Relaxed crystal structures

AgBiS2 (P-3m1), relaxed in r2SCAN+D4:
{"group": "P-3m1", "cell": {"a": 3.952, "c": 6.609}, "sites": [["Ag", "1a", 0, 0, 0], ["Bi", "1b", 0, 0, 0.5], ["S", "2d", "1/3", "2/3", 0.2433]]}

AgBiS2 (Pnnm), relaxed in r2SCAN+D4:
{"group": "Pnnm", "cell": {"a": 6.98, "b": 6.495, "c": 4.131}, "sites": [["Ag", "2a", 0, 0, 0], ["Bi", "2d", 0, 0.5, 0.5], ["S", "4g", 0.2046, 0.3025, 0]]}

AgBiS2 (P63/mmc), relaxed in r2SCAN+D4:
{"group": "P6_3/mmc", "cell": {"a": 3.912, "c": 13.668}, "sites": [["Bi", "2a", 0, 0, 0], ["Ag", "2b", 0, 0, 0.25], ["S", "4f", "1/3", "2/3", 0.1243]]}

Bi2S3 (Pnma), relaxed in r2SCAN+D4:
{"group": "Pnma", "cell": {"a": 7.552, "b": 4.003, "c": 15.872}, "sites": [["Bi", "4c", 0.7713, 0.25, 0.553], ["Bi", "4c", 0.1875, 0.25, 0.1886], ["S", "4c", 0.0002, 0.25, 0.3991], ["S", "4c", 0.8713, 0.25, 0.9378], ["S", "4c", 0.1474, 0.25, 0.7794]]}

AgBi3S5 (P63/mcm), relaxed in r2SCAN+D4:
{"group": "P6_3/mcm", "cell": {"a": 7.998, "c": 7.125}, "sites": [["Ag", "2b", 0, 0, 0], ["Bi", "6g", 0.5929, 0, 0.25], ["S", "6g", 0.2531, 0, 0.25], ["S", "4d", "1/3", "2/3", 0]]}

AgBiS2 (P-31m), relaxed in r2SCAN+D4:
{"group": "P-31m", "cell": {"a": 6.801, "c": 6.665}, "sites": [["Bi", "1a", 0, 0, 0], ["Ag", "2c", "1/3", "2/3", 0], ["Ag", "1b", 0, 0, 0.5], ["Bi", "2d", "1/3", "2/3", 0.5], ["S", "6k", 0.3368, 0, 0.2464]]}

AgBiS2 (P3m1), relaxed in r2SCAN+D4:
{"group": "P3m1", "cell": {"a": 4.058, "c": 6.82}, "sites": [["Bi", "1a", 0, 0, 0.5], ["S", "1b", "1/3", "2/3", 0.287], ["S", "1c", "2/3", "1/3", 0.7528], ["Ag", "1b", "1/3", "2/3", 0.9252]]}
